Relaxed structures: Pm-3n V3Sb(111) on Fm-3m Cu(111)

1 cell of V3Sb(111) on 7 of Cu(111), with [10-1] along [2-31]; the film is strained by −3.6% and −3.6% in the plane and +3.3% along its normal. The learned potential PET-MAD placed the film on the substrate, for up to three pairs of terminations. DFT then relaxed up to 6 Å on each side of the interface, with the rest of the substrate held and the rest of the film rigid, and the same atoms of each slab alone.

The interface (42 Cu, 9 Sb and 27 V atoms), relaxed in r2SCAN+rVV10:
78
Lattice="-1.262 6.5574 0 -5.0479 -4.3716 0 0 0 38.4" pbc="T T F"
Cu -5.047 -1.462 6.969
Cu -2.523 -1.462 6.969
Cu -3.785 0.724 6.969
Cu -1.261 0.724 6.969
Cu -5.047 2.91 6.969
Cu -2.523 2.91 6.969
Cu -1.261 5.095 6.969
Cu -5.048 -2.92 8.997
Cu -3.786 -0.734 8.997
Cu -1.262 -0.734 8.997
Cu -5.048 1.452 8.997
Cu -2.524 1.452 8.997
Cu -3.786 3.638 8.997
Cu -1.262 3.638 8.997
Cu -3.781 -2.184 11.029
Cu -5.043 0.002 11.029
Cu -2.519 0.002 11.029
Cu -6.305 2.188 11.029
Cu -3.781 2.188 11.029
Cu -1.257 2.188 11.029
Cu -2.519 4.374 11.029
Cu -5.063 -1.454 13.072
Cu -2.527 -1.454 13.091
Cu -3.788 0.731 13.061
Cu -1.259 0.718 13.069
Cu -5.042 2.926 13.071
Cu -2.525 2.914 13.091
Cu -1.262 5.102 13.089
Cu -5.048 -2.919 15.091
Cu -3.811 -0.728 15.103
Cu -2.514 1.427 15.104
Cu -5.027 1.473 15.103
Cu -3.764 3.654 15.148
Cu -1.257 -0.759 15.152
Cu -1.285 3.649 15.153
Cu -3.774 -2.175 17.139
Cu -2.539 -0.096 17.146
Cu -5.115 0.06 17.146
Cu -6.296 2.17 17.142
Cu -3.692 2.212 17.143
Cu -1.273 2.182 17.143
Cu -2.52 4.369 18.153
V -5.21 -1.417 19.196
V -1.208 0.556 19.197
V -4.916 3.038 19.194
Sb -3.779 0.726 19.708
V -2.79 -1.704 20.42
V -2.168 2.797 20.419
V -1.335 5.456 20.416
Sb -5.041 -2.918 21.371
V -5.002 -0.311 21.951
V -2.271 0.186 21.955
V -4.066 2.3 21.952
Sb -2.518 4.368 22.672
V -3.796 -1.836 23.456
V -5.992 2.022 23.456
V -1.551 1.994 23.455
Sb -3.78 0.726 24.159
V -1.564 -0.594 24.893
V -3.746 3.305 24.892
V -0.982 3.837 24.893
Sb -5.042 -2.917 25.624
V -3.475 -0.895 26.322
V -5.338 1.271 26.319
V -2.528 1.803 26.319
Sb -2.518 4.369 27.088
V -5.348 -1.344 27.811
V -1.204 0.405 27.811
V -4.79 3.121 27.811
Sb -3.78 0.728 28.404
V -2.783 -1.586 29.277
V -2.278 2.75 29.283
V -1.233 5.391 29.279
Sb -5.042 -2.915 30.085
V -4.911 -0.272 30.608
V -2.346 0.246 30.607
V -4.075 2.213 30.609
Sb -2.515 4.379 31.54

The strained slab of Pm-3n V3Sb(111) alone (9 Sb and 27 V atoms), relaxed in r2SCAN+rVV10:
36
Lattice="-1.262 6.5574 0 -5.0479 -4.3716 0 0 0 25.6" pbc="T T F"
V -5.216 -1.49 6.575
V -1.149 0.594 6.573
V -4.996 3.07 6.573
Sb -3.784 0.728 7.006
V -2.823 -1.717 7.92
V -2.15 2.784 7.916
V -1.337 5.483 7.916
Sb -5.049 -2.919 8.802
V -4.994 -0.319 9.331
V -2.278 0.198 9.334
V -4.085 2.294 9.331
Sb -2.524 4.368 10.105
V -3.805 -1.839 10.879
V -5.999 2.023 10.88
V -1.555 1.992 10.88
Sb -3.786 0.726 11.562
V -1.57 -0.594 12.312
V -3.752 3.305 12.311
V -0.988 3.837 12.312
Sb -5.048 -2.917 13.043
V -3.481 -0.895 13.741
V -5.344 1.271 13.738
V -2.534 1.803 13.738
Sb -2.524 4.369 14.506
V -5.354 -1.344 15.229
V -1.21 0.404 15.23
V -4.795 3.121 15.23
Sb -3.786 0.728 15.823
V -2.789 -1.586 16.696
V -2.284 2.75 16.702
V -1.239 5.391 16.697
Sb -5.048 -2.915 17.504
V -4.917 -0.272 18.027
V -2.352 0.245 18.026
V -4.081 2.213 18.027
Sb -2.521 4.379 18.959

The interface (42 Cu, 9 Sb and 27 V atoms), relaxed in r2SCAN+rVV10:
78
Lattice="-1.262 6.5574 0 -5.0479 -4.3716 0 0 0 38.4" pbc="T T F"
Cu -5.047 -1.462 7.197
Cu -2.523 -1.462 7.197
Cu -3.785 0.724 7.197
Cu -1.261 0.724 7.197
Cu -5.047 2.91 7.197
Cu -2.523 2.91 7.197
Cu -1.261 5.095 7.197
Cu -5.048 -2.92 9.224
Cu -3.786 -0.734 9.224
Cu -1.262 -0.734 9.224
Cu -5.048 1.452 9.224
Cu -2.524 1.452 9.224
Cu -3.786 3.638 9.224
Cu -1.262 3.638 9.224
Cu -3.781 -2.184 11.257
Cu -5.043 0.002 11.257
Cu -2.519 0.002 11.257
Cu -6.305 2.188 11.257
Cu -3.781 2.188 11.257
Cu -1.257 2.188 11.257
Cu -2.519 4.374 11.257
Cu -2.539 -1.453 13.3
Cu -5.058 -1.443 13.32
Cu -3.775 0.743 13.298
Cu -1.254 0.716 13.3
Cu -5.048 2.915 13.284
Cu -2.505 2.919 13.319
Cu -1.268 5.087 13.319
Cu -5.04 -2.913 15.317
Cu -5.048 1.451 15.317
Cu -3.776 3.635 15.317
Cu -1.297 -0.776 15.353
Cu -3.798 -0.676 15.353
Cu -2.461 1.44 15.352
Cu -1.258 3.639 15.476
Cu -3.782 -2.085 17.272
Cu -0.077 -0.057 17.274
Cu -3.689 2.135 17.273
Cu -2.516 -0.001 17.532
Cu -5.048 0.035 17.571
Cu -1.219 2.17 17.57
Cu -2.547 4.346 17.573
Sb -5.039 2.918 19.233
V -3.639 -0.928 19.737
V -1.145 -0.517 19.733
V -2.746 1.455 19.741
Sb -1.243 3.648 20.34
V -0.303 1.225 21.305
V -4.664 1.303 21.298
V -3.816 4.039 21.304
Sb -2.507 0.003 22.033
V -4.776 -1.249 22.658
V -2.455 2.592 22.656
V -1.553 5.219 22.659
Sb -5.031 2.915 23.444
V -2.191 -1.605 24.171
V -4.056 0.532 24.172
V -1.273 1.081 24.172
Sb -1.246 3.645 24.897
V -4.077 -2.046 25.627
V -3.496 2.385 25.627
V -1.211 6.224 25.627
Sb -2.507 0.002 26.34
V -5.033 0.354 27.034
V -0.941 2.014 27.037
V -2.811 4.196 27.035
Sb -5.031 2.917 27.812
V -3.689 -1.041 28.575
V -1.011 -0.497 28.573
V -2.821 1.549 28.574
Sb -1.245 3.647 29.085
V -5.294 -3.046 30.01
V -4.782 1.301 30.011
V -3.754 3.943 30.011
Sb -2.504 0.006 30.922
V -4.889 -1.19 31.293
V -2.353 2.674 31.295
V -1.525 5.105 31.293

The strained slab of Pm-3n V3Sb(111) alone (9 Sb and 27 V atoms), relaxed in r2SCAN+rVV10:
36
Lattice="-1.262 6.5574 0 -5.0479 -4.3716 0 0 0 25.6" pbc="T T F"
Sb -5.034 2.915 6.627
V -3.661 -0.953 7.545
V -1.105 -0.517 7.545
V -2.758 1.487 7.553
Sb -1.244 3.649 8.075
V -0.3 1.194 8.891
V -4.637 1.322 8.889
V -3.844 4.057 8.887
Sb -2.507 0.004 9.756
V -4.774 -1.244 10.339
V -2.455 2.591 10.337
V -1.555 5.223 10.337
Sb -5.03 2.919 11.084
V -2.186 -1.617 11.841
V -4.071 0.536 11.841
V -1.262 1.095 11.839
Sb -1.245 3.648 12.563
V -4.076 -2.043 13.293
V -3.495 2.388 13.293
V -1.21 6.227 13.292
Sb -2.506 0.005 14.006
V -5.032 0.357 14.7
V -0.94 2.017 14.703
V -2.81 4.199 14.7
Sb -5.03 2.92 15.478
V -3.688 -1.039 16.24
V -1.01 -0.494 16.239
V -2.82 1.552 16.24
Sb -1.245 3.65 16.751
V -5.294 -3.043 17.675
V -4.782 1.304 17.677
V -3.754 3.946 17.677
Sb -2.503 0.009 18.587
V -4.888 -1.187 18.959
V -2.353 2.677 18.96
V -1.525 5.108 18.959
